Relaxed structures from a DFT study of these cases:
- bis(cyclopentadienyl)dihydridomolybdenum adsorbed on a full inhibitor layer of butanethiol (bound by BuSH → C4H9* + S* + ½ H2; 2.7 per nm²) on bare W(110)
- the reaction MoCp2H2 → MoH(C5H5)2* + H* (MoCp2H2 = bis(cyclopentadienyl)dihydridomolybdenum) at a full inhibitor layer of butanethiol (bound by BuSH → C4H9* + S* + ½ H2; 2.7 per nm²) on bare W(110)
- the reaction MoCp2H2 → C10H11Mo* + H* (by C-H scission; MoCp2H2 = bis(cyclopentadienyl)dihydridomolybdenum) at a full inhibitor layer of butanethiol (bound by BuSH → C4H9* + S* + ½ H2; 2.7 per nm²) on bare W(110)
- the reaction [S]* + MoCp2H2 → H* + [S]MoH(C5H5)2* (MoCp2H2 = bis(cyclopentadienyl)dihydridomolybdenum) at a full inhibitor layer of butanethiol (bound by BuSH → C4H9* + S* + ½ H2; 2.7 per nm²) on bare W(110)
- bis(cyclopentadienyl)dihydridomolybdenum adsorbed on a full inhibitor layer of butanethiol (bound by BuSH → C4H9* + S* + ½ H2; 2.7 per nm²), less one molecule per cell, on bare W(110)
- the reaction MoCp2H2 → MoH(C5H5)2* + H* (MoCp2H2 = bis(cyclopentadienyl)dihydridomolybdenum) at a full inhibitor layer of butanethiol (bound by BuSH → C4H9* + S* + ½ H2; 2.7 per nm²), less one molecule per cell, on bare W(110)

They can include metastable forms and reference structures, such as a clean host or a free molecule. Learned potentials proposed many of the starting structures, and made any amorphous part.

A slab (C26H48MoS4W84), relaxed in r2SCAN+rVV10 with the first 42 atoms held:
163
Lattice="12.9382 0 0 -5.9863 11.47 0 0 0 27.5" pbc="T T F"
W 3.862 0.273 6
W 11.586 0.819 6
W 6.373 1.365 6
W 1.159 1.912 6
W 8.883 2.458 6
W 3.669 3.004 6
W -1.545 3.55 6
W 6.179 4.096 6
W 0.965 4.643 6
W 8.69 5.189 6
W 3.476 5.735 6
W -1.738 6.281 6
W 5.986 6.827 6
W 0.772 7.374 6
W 8.497 7.92 6
W 3.283 8.466 6
W -1.931 9.012 6
W 5.793 9.558 6
W 0.579 10.104 6
W -4.635 10.651 6
W 3.09 11.197 6
W 0 0 8.235
W 7.724 0.546 8.235
W 2.51 1.092 8.235
W 10.235 1.639 8.235
W 5.021 2.185 8.235
W -0.193 2.731 8.235
W 7.531 3.277 8.235
W 2.317 3.823 8.235
W 10.042 4.37 8.235
W 4.828 4.916 8.235
W -0.386 5.462 8.235
W 7.338 6.008 8.235
W 2.124 6.554 8.235
W -3.09 7.101 8.235
W 4.635 7.647 8.235
W -0.579 8.193 8.235
W 7.145 8.739 8.235
W 1.931 9.285 8.235
W -3.283 9.832 8.235
W 4.441 10.378 8.235
W -0.772 10.924 8.235
W -1.537 3.537 10.411
W 0.576 10.113 10.447
W 3.871 0.266 10.471
W 11.588 0.819 10.472
W 6.368 1.363 10.468
W 1.162 1.905 10.477
W 8.882 2.451 10.477
W 3.67 2.984 10.495
W 6.186 4.108 10.493
W 0.977 4.635 10.461
W 8.703 5.195 10.464
W 3.473 5.751 10.495
W -1.743 6.284 10.49
W 5.968 6.834 10.464
W 0.769 7.369 10.481
W 8.483 7.917 10.481
W 3.268 8.472 10.462
W -1.943 9.004 10.49
W 5.783 9.558 10.476
W -4.628 10.66 10.496
W 3.091 11.202 10.474
W 7.788 0.513 12.647
W -0.197 2.738 12.62
W 7.547 3.241 12.632
W 10.052 4.318 12.593
W 4.777 4.876 12.648
W -0.432 5.447 12.633
W 7.138 8.749 12.633
W 1.917 9.244 12.609
W 4.459 10.406 12.643
W -0.776 10.926 12.621
W 2.582 1.084 12.695
W 10.275 1.629 12.696
W 5.083 2.202 12.725
W 2.343 3.868 12.651
W 7.325 6.061 12.695
W 2.09 6.559 12.709
W -3.118 7.099 12.713
W 4.626 7.701 12.73
W -0.591 8.261 12.652
W -3.335 9.793 12.733
W -5.946 11.447 12.675
C 9.476 0.372 14.394
C 4.385 0.889 14.402
S 1.39 2.448 14.405
S 8.521 4.697 14.384
S 5.636 6.243 14.437
S -1.386 6.818 14.412
C 2.714 7.903 14.441
C -5.06 9.946 14.424
H 10.561 2.342 14.546
H 1.548 5.957 14.526
H 5.526 2.816 14.618
H 8.378 0.229 14.651
H 3.319 0.734 14.696
H 2.241 8.915 14.654
H -2.796 9.865 14.691
H -5.655 10.862 14.721
H 3.964 10.876 14.737
H -1.114 11.377 14.689
H 3.743 8.025 14.84
H 7.224 9.107 14.781
C 10.019 1.543 15.196
C 4.955 2.017 15.244
C 1.956 6.828 15.198
C -3.788 9.92 15.272
H 9.184 2.134 15.585
H 1.01 7.245 15.557
H 4.137 2.6 15.679
H -3.752 7.82 15.714
H 11.866 0.677 15.838
H 6.772 1.042 15.79
H -3.692 10.876 15.798
H 3.496 5.492 15.865
H -0.957 3.172 16.24
C 11.03 1.226 16.282
C 5.962 1.578 16.298
C 2.684 6.078 16.305
C -3.709 8.764 16.265
H 5.806 8.928 16.307
H 1.278 4.432 16.412
H 6.986 3.482 16.455
H -1.557 8.888 16.473
H 8.344 8.796 16.907
H 10.561 0.554 17.006
H 5.47 0.851 16.955
C 11.529 2.491 16.966
H 6.889 6.668 16.962
H 3.147 6.803 16.981
C 6.508 2.745 17.105
C 1.731 5.173 17.074
C -2.445 8.84 17.108
C 5.507 9.371 17.245
H 3.319 8.845 17.357
H 10.708 3.022 17.454
H 0.925 5.75 17.534
H 5.71 3.255 17.649
H -0.657 2.26 17.723
H -2.34 7.962 17.747
H -2.453 9.727 17.749
H 7.247 2.412 17.836
C 4.188 9.302 17.802
H 2.252 4.634 17.869
C 6.689 6.591 18.02
H 7.356 10.445 17.969
H 4.67 5.612 18.065
C 6.327 10.161 18.119
C 5.506 6.029 18.599
H 8.558 7.398 18.981
C 4.209 10.048 19.015
C 7.57 6.978 19.081
Mo 5.676 8.238 19.16
C 5.507 10.575 19.201
H 3.377 10.177 19.688
C 5.671 6.061 20.009
H 5.83 11.171 20.04
H 4.4 8.03 20.236
C 6.928 6.64 20.304
H 6.264 8.858 20.606
H 4.95 5.722 20.735
H 7.324 6.811 21.291

A slab (C26H48MoS4W84), relaxed in r2SCAN+rVV10 with the first 42 atoms held:
163
Lattice="12.9382 0 0 -5.9863 11.47 0 0 0 27.5" pbc="T T F"
W 3.862 0.273 6
W 11.586 0.819 6
W 6.373 1.365 6
W 1.159 1.912 6
W 8.883 2.458 6
W 3.669 3.004 6
W -1.545 3.55 6
W 6.179 4.096 6
W 0.965 4.643 6
W 8.69 5.189 6
W 3.476 5.735 6
W -1.738 6.281 6
W 5.986 6.827 6
W 0.772 7.374 6
W 8.497 7.92 6
W 3.283 8.466 6
W -1.931 9.012 6
W 5.793 9.558 6
W 0.579 10.104 6
W -4.635 10.651 6
W 3.09 11.197 6
W 0 0 8.235
W 7.724 0.546 8.235
W 2.51 1.092 8.235
W 10.235 1.639 8.235
W 5.021 2.185 8.235
W -0.193 2.731 8.235
W 7.531 3.277 8.235
W 2.317 3.823 8.235
W 10.042 4.37 8.235
W 4.828 4.916 8.235
W -0.386 5.462 8.235
W 7.338 6.008 8.235
W 2.124 6.554 8.235
W -3.09 7.101 8.235
W 4.635 7.647 8.235
W -0.579 8.193 8.235
W 7.145 8.739 8.235
W 1.931 9.285 8.235
W -3.283 9.832 8.235
W 4.441 10.378 8.235
W -0.772 10.924 8.235
W -1.536 3.538 10.415
W 0.575 10.112 10.448
W 3.87 0.266 10.473
W 11.588 0.821 10.47
W 6.369 1.362 10.469
W 1.163 1.906 10.477
W 8.883 2.452 10.478
W 3.67 2.983 10.491
W 6.186 4.107 10.491
W 0.976 4.636 10.46
W 8.703 5.196 10.467
W 3.474 5.755 10.494
W -1.742 6.284 10.495
W 5.972 6.832 10.458
W 0.769 7.369 10.484
W 8.484 7.917 10.482
W 3.268 8.473 10.462
W -1.945 9.003 10.494
W 5.784 9.555 10.474
W -4.627 10.659 10.496
W 3.089 11.203 10.472
W 7.79 0.515 12.648
W -0.194 2.737 12.623
W 7.548 3.24 12.633
W 2.343 3.872 12.644
W 10.057 4.316 12.596
W 4.776 4.87 12.639
W -0.421 5.454 12.644
W 7.136 8.753 12.635
W 1.91 9.244 12.61
W 4.46 10.416 12.632
W -0.779 10.924 12.623
W 2.574 1.088 12.7
W 10.275 1.629 12.696
W 5.083 2.2 12.723
W 7.317 6.063 12.695
W 2.098 6.555 12.703
W -3.127 7.098 12.716
W 4.628 7.703 12.73
W -0.593 8.262 12.66
W -3.34 9.792 12.736
W -5.95 11.446 12.669
C 9.492 0.364 14.398
C 4.38 0.888 14.399
S 1.401 2.485 14.414
S 8.522 4.699 14.381
S 5.617 6.217 14.437
S -1.405 6.819 14.412
C 2.814 7.918 14.378
C -5.086 9.953 14.429
H 10.532 2.355 14.556
H 5.522 2.817 14.61
H 8.395 0.225 14.66
H 3.312 0.734 14.692
H 1.662 6.01 14.651
H 3.864 8.142 14.703
H 2.283 8.887 14.652
H -2.826 9.829 14.714
H -5.665 10.886 14.705
H 3.976 10.859 14.722
H -1.121 11.376 14.692
H 7.184 9.134 14.807
C 10.055 1.52 15.209
C 4.945 2.02 15.237
C 2.278 6.789 15.243
C -3.818 9.933 15.285
H 3.116 6.198 15.622
H 11.985 0.743 15.694
H 9.231 2.081 15.663
H 4.127 2.606 15.663
H 6.759 1.049 15.803
H -3.878 7.851 15.807
H -3.705 10.903 15.78
H 0.552 7.835 15.961
C 11.144 1.206 16.221
H -0.982 3.208 16.214
C 5.947 1.592 16.3
C -3.795 8.815 16.321
H 5.105 9.323 16.274
H 6.994 3.485 16.431
C 1.366 7.236 16.377
H 0.246 5.388 16.516
H -1.641 8.749 16.554
H 10.77 0.463 16.932
C 11.606 2.467 16.938
H 5.451 0.877 16.966
H 1.951 7.892 17.029
H 8.252 8.915 16.951
C 6.492 2.772 17.09
C 0.817 6.057 17.165
H 5.498 6.851 17.223
C -2.535 8.86 17.172
C 4.698 8.928 17.194
H 10.788 2.919 17.506
H -0.51 2.263 17.626
H 5.686 3.305 17.603
H 1.627 5.478 17.615
C 4.886 7.607 17.687
H -2.457 9.812 17.707
H 7.21 2.448 17.846
H -2.531 8.055 17.909
H -5.53 11.29 17.885
H 0.154 6.391 17.965
H 3.443 10.602 18.012
C 3.826 9.599 18.116
H 6.953 8.169 18.644
C 4.159 7.466 18.892
C 7.098 10.957 18.864
H 11.172 0.599 19.224
C 3.499 8.693 19.178
Mo 5.725 9.169 19.209
H 4.128 6.579 19.505
H -4.198 9.58 19.475
C 5.923 11.366 19.577
C -5.122 10.077 19.719
H 2.831 8.879 20.003
H 5.887 7.995 20.399
C 7.1 9.937 20.931
C 5.919 10.726 20.859
H 5.194 10.857 21.644
H 7.392 9.318 21.762

A slab (C26H48MoS4W84), relaxed in r2SCAN+rVV10 with the first 42 atoms held:
163
Lattice="12.9382 0 0 -5.9863 11.47 0 0 0 27.5" pbc="T T F"
W 3.862 0.273 6
W 11.586 0.819 6
W 6.373 1.365 6
W 1.159 1.912 6
W 8.883 2.458 6
W 3.669 3.004 6
W -1.545 3.55 6
W 6.179 4.096 6
W 0.965 4.643 6
W 8.69 5.189 6
W 3.476 5.735 6
W -1.738 6.281 6
W 5.986 6.827 6
W 0.772 7.374 6
W 8.497 7.92 6
W 3.283 8.466 6
W -1.931 9.012 6
W 5.793 9.558 6
W 0.579 10.104 6
W -4.635 10.651 6
W 3.09 11.197 6
W 0 0 8.235
W 7.724 0.546 8.235
W 2.51 1.092 8.235
W 10.235 1.639 8.235
W 5.021 2.185 8.235
W -0.193 2.731 8.235
W 7.531 3.277 8.235
W 2.317 3.823 8.235
W 10.042 4.37 8.235
W 4.828 4.916 8.235
W -0.386 5.462 8.235
W 7.338 6.008 8.235
W 2.124 6.554 8.235
W -3.09 7.101 8.235
W 4.635 7.647 8.235
W -0.579 8.193 8.235
W 7.145 8.739 8.235
W 1.931 9.285 8.235
W -3.283 9.832 8.235
W 4.441 10.378 8.235
W -0.772 10.924 8.235
W 3.889 0.263 10.438
W -1.548 3.54 10.392
W 11.604 0.821 10.488
W 6.374 1.363 10.475
W 1.159 1.899 10.459
W 8.858 2.435 10.486
W 3.656 2.987 10.488
W 6.172 4.095 10.491
W 0.974 4.635 10.461
W 8.699 5.2 10.454
W 3.461 5.749 10.503
W -1.744 6.282 10.484
W 5.958 6.839 10.463
W 0.775 7.375 10.485
W 8.485 7.898 10.485
W 3.279 8.478 10.466
W -1.94 8.982 10.49
W 5.79 9.564 10.496
W 0.604 10.134 10.464
W -4.616 10.64 10.468
W 3.11 11.209 10.485
W 2.566 1 12.632
W -0.268 2.81 12.606
W 7.538 3.259 12.629
W 2.259 3.839 12.649
W 10.051 4.301 12.552
W -0.452 5.479 12.632
W -0.562 8.275 12.635
W 1.992 9.314 12.603
W -0.806 10.916 12.599
W 0.073 0.036 12.698
W 10.253 1.636 12.734
W 5.032 2.204 12.721
W 4.737 4.857 12.661
W 7.216 6.017 12.653
W 2.098 6.557 12.7
W 4.636 7.673 12.746
W 7.192 8.741 12.674
W -3.301 9.782 12.653
W 4.485 10.438 12.682
W 7.775 0.54 12.841
W -3.173 7.053 12.833
H 6.184 10.068 13.624
S 1.166 2.019 14.349
S 8.681 5.033 14.333
C 4.295 0.892 14.384
S -1.271 6.861 14.427
C 2.737 7.945 14.397
H 5.323 2.905 14.527
S 5.606 6.192 14.457
C -4.051 8.644 14.466
H 10.292 1.958 14.57
H 2.291 8.964 14.631
H 3.239 0.702 14.68
H 1.76 5.942 14.651
H -3.747 7.585 14.715
H 7.784 8.521 14.71
H -1.191 11.385 14.662
H 3.789 8.064 14.758
Mo 11.865 1.247 15.023
H -0.975 3.852 14.986
C 7.759 0.558 15.075
C 4.877 2.034 15.181
C 2.025 6.897 15.243
H 6.809 0.057 15.317
H -2.319 9.484 15.434
H 2.529 11.314 15.411
H 7.357 2.677 15.466
H 1.046 7.285 15.532
H 7.138 10.02 15.536
H 4.446 10.075 15.462
H 3.148 3.231 15.633
C -3.396 9.416 15.631
H 5.761 1.678 15.683
H -3.773 10.443 15.67
C 7.891 1.83 15.92
H 8.929 2.155 15.912
C -0.984 3.415 15.992
C 6.515 10.742 16.02
C 5.089 10.779 15.976
C 3.985 2.778 16.167
H 3.701 5.895 16.159
H 1.214 3.53 16.514
H 9.799 3.852 16.485
C 2.781 6.393 16.47
H 4.569 3.61 16.577
C 10.656 0.362 16.834
C 0.192 3.688 16.823
C 10.824 3.832 16.818
C 0 0.291 16.906
H 3.015 0.985 16.892
H -3.211 7.698 16.902
H 9.643 0.653 17.029
H 2.152 5.641 16.955
H 3.777 8.251 17.024
C -3.601 8.719 16.978
H 1.021 0.542 17.143
H 8.264 8.629 17.183
C 3.498 1.879 17.293
C 11.799 0.953 17.41
H 6.417 1.244 17.392
C 7.418 1.688 17.373
C 3.091 7.516 17.451
H 6.822 3.763 17.588
H 2.179 8.042 17.748
H 8.042 0.963 17.909
H 4.324 1.544 17.924
H 2.775 2.395 17.929
H -1.839 9.565 17.912
C -1.657 4.249 18.035
C -0.215 4.152 18.04
H 11.801 1.8 18.077
C 7.407 3.012 18.128
C -2.907 9.455 18.115
H 8.419 3.407 18.24
H -3.324 10.455 18.256
H 3.559 7.122 18.354
H 0.425 4.409 18.875
H -2.262 4.607 18.858
H 6.978 2.903 19.126
H -3.014 8.916 19.058

A slab (C16H36S4W84), relaxed in r2SCAN+rVV10 with the first 42 atoms held:
140
Lattice="12.9382 0 0 -5.9863 11.47 0 0 0 25" pbc="T T F"
W 3.862 0.273 6
W 11.586 0.819 6
W 6.373 1.365 6
W 1.159 1.912 6
W 8.883 2.458 6
W 3.669 3.004 6
W -1.545 3.55 6
W 6.179 4.096 6
W 0.965 4.643 6
W 8.69 5.189 6
W 3.476 5.735 6
W -1.738 6.281 6
W 5.986 6.827 6
W 0.772 7.374 6
W 8.497 7.92 6
W 3.283 8.466 6
W -1.931 9.012 6
W 5.793 9.558 6
W 0.579 10.104 6
W -4.635 10.651 6
W 3.09 11.197 6
W 0 0 8.235
W 7.724 0.546 8.235
W 2.51 1.092 8.235
W 10.235 1.639 8.235
W 5.021 2.185 8.235
W -0.193 2.731 8.235
W 7.531 3.277 8.235
W 2.317 3.823 8.235
W 10.042 4.37 8.235
W 4.828 4.916 8.235
W -0.386 5.462 8.235
W 7.338 6.008 8.235
W 2.124 6.554 8.235
W -3.09 7.101 8.235
W 4.635 7.647 8.235
W -0.579 8.193 8.235
W 7.145 8.739 8.235
W 1.931 9.285 8.235
W -3.283 9.832 8.235
W 4.441 10.378 8.235
W -0.772 10.924 8.235
W 3.872 0.267 10.449
W -1.537 3.561 10.404
W 11.597 0.833 10.473
W 6.367 1.368 10.46
W 1.166 1.912 10.47
W 8.89 2.458 10.461
W 3.667 2.986 10.497
W 6.179 4.104 10.488
W 0.98 4.631 10.459
W 8.707 5.196 10.477
W 3.479 5.746 10.498
W -1.74 6.283 10.489
W 5.974 6.835 10.481
W 0.783 7.382 10.491
W 8.477 7.91 10.478
W 3.261 8.461 10.484
W -1.944 8.997 10.479
W 5.771 9.562 10.487
W 0.589 10.106 10.461
W -4.638 10.655 10.491
W 3.083 11.186 10.468
W 7.792 0.546 12.621
W 10.279 1.637 12.589
W -0.26 2.797 12.627
W 7.548 3.201 12.633
W 10.051 4.309 12.647
W 4.775 4.842 12.65
W -0.437 5.476 12.619
W 4.517 10.407 12.619
W -0.842 10.905 12.584
W 0.012 0.02 12.664
W 2.556 1.026 12.683
W 5.063 2.175 12.727
W 2.306 3.83 12.652
W 7.319 6 12.689
W 2.114 6.555 12.692
W 4.651 7.665 12.745
W -0.553 8.283 12.651
W 7.167 8.781 12.669
W 1.927 9.335 12.744
W -3.333 9.806 12.662
W -3.139 7.14 12.756
C 4.444 0.821 14.428
S 1.265 2.25 14.372
S 8.47 4.573 14.412
S 5.68 6.215 14.437
S -1.327 6.835 14.418
H 1.632 5.811 14.476
C 2.787 7.752 14.453
C -4.158 8.66 14.464
H 7.635 0.429 14.615
H 5.462 2.817 14.629
C 2.047 10.827 14.616
H -1.098 11.271 14.649
H -3.875 7.595 14.707
H 7.668 8.622 14.701
H 2.306 8.716 14.726
H 3.398 0.706 14.788
H 3.82 7.88 14.842
H 4.108 10.189 15.056
C 2.036 6.65 15.183
H 1.238 10.346 15.184
C 5.156 1.882 15.25
H 9.763 0.41 15.383
H -2.459 9.602 15.415
C 3.336 10.881 15.456
H 6.126 1.512 15.587
H 1.102 7.059 15.578
C -3.536 9.496 15.597
H -3.972 10.5 15.585
H 3.62 5.333 15.783
H 3.461 2.937 16.035
C 2.785 5.858 16.249
C 4.36 2.449 16.419
H 5.533 4.261 16.647
H 2.103 5.089 16.627
C 3.121 10.548 16.934
H 4.024 1.608 17.037
H -3.316 7.856 16.971
C -3.73 8.87 16.979
H 2.645 9.565 17.018
H 4.015 7.459 17.053
H 7.252 0.176 17.22
C 5.193 3.414 17.249
H 8.137 8.771 17.184
C 3.279 6.728 17.395
H 4.094 10.464 17.428
H 8.706 1.12 17.544
C 8.259 0.127 17.642
H 6.081 2.917 17.649
H 2.455 7.272 17.864
H -1.988 9.795 17.865
H 4.62 3.806 18.09
C -3.059 9.704 18.06
H -3.477 10.712 18.091
H 3.757 6.119 18.163
H 2.171 11.375 18.705
H -3.181 9.26 19.049

A slab (C26H48MoS4W84), relaxed in r2SCAN+rVV10 with the first 42 atoms held:
163
Lattice="12.9382 0 0 -5.9863 11.47 0 0 0 27.5" pbc="T T F"
W 3.862 0.273 6
W 11.586 0.819 6
W 6.373 1.365 6
W 1.159 1.912 6
W 8.883 2.458 6
W 3.669 3.004 6
W -1.545 3.55 6
W 6.179 4.096 6
W 0.965 4.643 6
W 8.69 5.189 6
W 3.476 5.735 6
W -1.738 6.281 6
W 5.986 6.827 6
W 0.772 7.374 6
W 8.497 7.92 6
W 3.283 8.466 6
W -1.931 9.012 6
W 5.793 9.558 6
W 0.579 10.104 6
W -4.635 10.651 6
W 3.09 11.197 6
W 0 0 8.235
W 7.724 0.546 8.235
W 2.51 1.092 8.235
W 10.235 1.639 8.235
W 5.021 2.185 8.235
W -0.193 2.731 8.235
W 7.531 3.277 8.235
W 2.317 3.823 8.235
W 10.042 4.37 8.235
W 4.828 4.916 8.235
W -0.386 5.462 8.235
W 7.338 6.008 8.235
W 2.124 6.554 8.235
W -3.09 7.101 8.235
W 4.635 7.647 8.235
W -0.579 8.193 8.235
W 7.145 8.739 8.235
W 1.931 9.285 8.235
W -3.283 9.832 8.235
W 4.441 10.378 8.235
W -0.772 10.924 8.235
W -1.546 3.535 10.392
W 3.879 0.264 10.457
W 11.6 0.819 10.482
W 6.369 1.364 10.474
W 1.166 1.898 10.472
W 8.86 2.434 10.483
W 3.658 2.985 10.491
W 6.173 4.099 10.487
W 0.977 4.637 10.455
W 8.702 5.197 10.458
W 3.463 5.754 10.497
W -1.74 6.28 10.483
W 5.96 6.835 10.458
W 0.777 7.377 10.481
W 8.489 7.896 10.48
W 3.275 8.482 10.464
W -1.939 8.982 10.487
W 5.789 9.555 10.484
W 0.596 10.137 10.467
W -4.616 10.641 10.471
W 3.107 11.21 10.483
W -0.253 2.794 12.6
W 7.541 3.253 12.627
W 2.272 3.861 12.644
W 10.06 4.292 12.555
W -0.448 5.478 12.621
W -0.562 8.28 12.633
W 7.157 8.743 12.643
W 1.982 9.315 12.601
W -0.811 10.923 12.61
W 2.54 1.03 12.696
W 10.269 1.628 12.737
W 5.031 2.202 12.72
W 4.745 4.862 12.656
W 7.233 6.015 12.651
W 2.098 6.572 12.698
W 4.649 7.677 12.737
W -3.317 9.75 12.669
W 4.513 10.426 12.66
W -5.972 11.447 12.677
W 7.779 0.544 12.845
W -3.169 7.059 12.82
H -4.187 11.135 13.708
S 8.633 4.925 14.332
C 4.33 0.914 14.423
S 1.306 2.343 14.381
S 5.62 6.2 14.448
S -1.271 6.853 14.419
C 2.753 7.961 14.387
H 5.356 2.926 14.526
C -4.046 8.599 14.491
H 10.332 1.947 14.579
H 1.761 5.965 14.648
H 2.312 8.982 14.625
H 3.277 0.768 14.746
H -3.794 7.519 14.707
H 3.809 8.08 14.74
H 7.782 8.523 14.711
H -1.185 11.394 14.696
Mo 11.966 1.354 14.984
C 7.806 0.507 15.073
H -0.936 3.968 15.05
C 4.948 2.052 15.197
C 2.043 6.918 15.24
H 6.853 0.004 15.303
H 4.583 10.133 15.319
H 7.267 10.126 15.305
H 2.572 11.243 15.38
H 1.07 7.313 15.539
H -2.291 9.268 15.537
H 5.856 1.693 15.649
H 7.428 2.608 15.596
H 3.262 3.273 15.742
C -3.374 9.287 15.7
H -3.654 10.343 15.758
C 5.225 10.831 15.844
C 6.654 10.819 15.84
C 7.956 1.728 15.986
H 8.997 2.046 15.99
C -0.949 3.493 16.038
H 3.708 5.872 16.123
C 4.107 2.792 16.234
H 9.808 3.815 16.504
C 2.812 6.401 16.453
H 4.725 3.602 16.637
H 1.233 3.658 16.621
C 0.144 0.321 16.78
C 10.798 0.355 16.773
C 0.198 3.768 16.909
C 10.827 3.819 16.858
H -3.391 7.541 16.948
H 1.168 0.58 16.999
H 9.787 0.611 17.021
H 3.185 0.973 16.973
H 2.173 5.673 16.959
H 3.86 8.245 16.964
C -3.695 8.591 17.022
H 8.158 8.594 17.181
C 11.948 0.932 17.351
H 6.463 1.096 17.407
C 7.493 1.469 17.423
C 3.639 1.886 17.365
C 3.183 7.518 17.421
H 2.295 8.055 17.763
H 8.07 0.644 17.859
H 7.035 3.537 17.884
H 4.467 1.582 18.007
H 2.896 2.388 17.988
H -1.907 9.258 18.047
H 11.955 1.742 18.063
C -1.695 4.194 18.105
C -0.253 4.151 18.139
C -2.99 9.254 18.197
C 7.586 2.697 18.318
H 3.689 7.112 18.299
H -3.313 10.292 18.317
H 8.623 3.015 18.438
H -2.332 4.484 18.931
H 0.362 4.388 19
H -3.196 8.732 19.132
H 7.176 2.504 19.311

A slab (C26H48MoS4W84), relaxed in r2SCAN+rVV10 with the first 42 atoms held:
163
Lattice="12.9382 0 0 -5.9863 11.47 0 0 0 27.5" pbc="T T F"
W 3.862 0.273 6
W 11.586 0.819 6
W 6.373 1.365 6
W 1.159 1.912 6
W 8.883 2.458 6
W 3.669 3.004 6
W -1.545 3.55 6
W 6.179 4.096 6
W 0.965 4.643 6
W 8.69 5.189 6
W 3.476 5.735 6
W -1.738 6.281 6
W 5.986 6.827 6
W 0.772 7.374 6
W 8.497 7.92 6
W 3.283 8.466 6
W -1.931 9.012 6
W 5.793 9.558 6
W 0.579 10.104 6
W -4.635 10.651 6
W 3.09 11.197 6
W 0 0 8.235
W 7.724 0.546 8.235
W 2.51 1.092 8.235
W 10.235 1.639 8.235
W 5.021 2.185 8.235
W -0.193 2.731 8.235
W 7.531 3.277 8.235
W 2.317 3.823 8.235
W 10.042 4.37 8.235
W 4.828 4.916 8.235
W -0.386 5.462 8.235
W 7.338 6.008 8.235
W 2.124 6.554 8.235
W -3.09 7.101 8.235
W 4.635 7.647 8.235
W -0.579 8.193 8.235
W 7.145 8.739 8.235
W 1.931 9.285 8.235
W -3.283 9.832 8.235
W 4.441 10.378 8.235
W -0.772 10.924 8.235
W -1.55 3.54 10.401
W 3.878 0.264 10.46
W 11.598 0.821 10.484
W 6.368 1.362 10.47
W 1.166 1.9 10.473
W 8.866 2.434 10.482
W 3.658 2.986 10.492
W 6.172 4.1 10.485
W 0.978 4.637 10.452
W 8.701 5.194 10.467
W 3.465 5.752 10.498
W -1.738 6.279 10.477
W 5.964 6.834 10.462
W 0.779 7.377 10.479
W 8.487 7.899 10.473
W 3.277 8.479 10.465
W -1.935 8.988 10.483
W 5.789 9.556 10.483
W 0.595 10.137 10.468
W -4.617 10.644 10.469
W 3.108 11.21 10.484
W -0.254 2.795 12.603
W 7.529 3.225 12.624
W 2.274 3.86 12.644
W 10.044 4.312 12.581
W -0.442 5.478 12.612
W -0.56 8.275 12.634
W 7.159 8.746 12.636
W 1.982 9.306 12.6
W -0.81 10.922 12.611
W 2.537 1.033 12.701
W 10.266 1.631 12.737
W 5.028 2.2 12.725
W 4.75 4.86 12.654
W 7.259 6.016 12.665
W 2.103 6.569 12.699
W 4.655 7.674 12.735
W -3.318 9.755 12.669
W 4.513 10.424 12.66
W -5.972 11.448 12.676
W 7.779 0.537 12.848
W -3.144 7.105 12.779
H -4.173 11.136 13.721
S 8.514 4.732 14.347
C 4.331 0.916 14.432
S 1.299 2.347 14.388
S 5.624 6.201 14.447
S -1.291 6.828 14.412
C 2.752 7.956 14.391
H 5.372 2.922 14.528
C -4.037 8.57 14.49
H 10.315 1.914 14.587
H 1.779 5.949 14.644
H 2.307 8.973 14.631
H -3.803 7.483 14.691
H 3.804 8.072 14.75
H 7.791 8.509 14.707
H -1.188 11.395 14.703
H 3.279 0.775 14.757
Mo 11.96 1.337 14.981
C 7.794 0.433 15.078
H -0.952 3.946 15.085
C 4.955 2.054 15.203
C 2.037 6.908 15.235
H 4.672 10.054 15.267
H 7.353 10.161 15.273
H 0.849 11.407 15.298
H 2.552 11.152 15.366
H 1.055 7.295 15.517
H -2.275 9.196 15.551
H 5.862 1.693 15.658
H 7.438 2.518 15.664
H 3.26 3.267 15.741
C -3.358 9.244 15.704
H -3.609 10.308 15.758
C 5.278 10.775 15.804
C 6.707 10.818 15.812
C 7.956 1.625 16.028
H 8.998 1.938 16.044
C -0.97 3.462 16.067
C 4.115 2.802 16.234
H 3.708 5.907 16.159
H 9.783 3.773 16.523
C 2.79 6.41 16.466
H 4.727 3.625 16.62
C 10.805 0.261 16.748
H 1.207 3.609 16.671
C 0.15 0.323 16.772
C 10.799 3.771 16.884
H 9.781 0.466 16.993
H 1.16 0.62 17.004
H 3.207 0.989 17.007
C 0.17 3.717 16.951
H 2.158 5.665 16.958
H -3.431 7.506 16.961
H 3.786 8.275 17.004
C -3.714 8.563 17.025
H 8.138 8.59 17.167
C 11.925 0.876 17.345
H 6.466 0.924 17.419
C 3.666 1.908 17.382
C 3.102 7.541 17.439
C 7.486 1.324 17.454
H 2.192 8.067 17.736
H 8.081 0.509 17.884
H 4.506 1.614 18.013
H 2.933 2.416 18.012
H 6.94 3.36 17.955
H 11.893 1.676 18.068
C -1.732 4.121 18.141
H -1.927 9.195 18.075
C -0.291 4.08 18.185
C -3.012 9.219 18.205
H 3.575 7.152 18.342
H -3.312 10.265 18.31
C 7.537 2.541 18.368
H 8.561 2.905 18.473
H 10.564 4.396 18.968
H 0.316 4.3 19.054
H -3.248 8.711 19.141
H 7.155 2.316 19.365
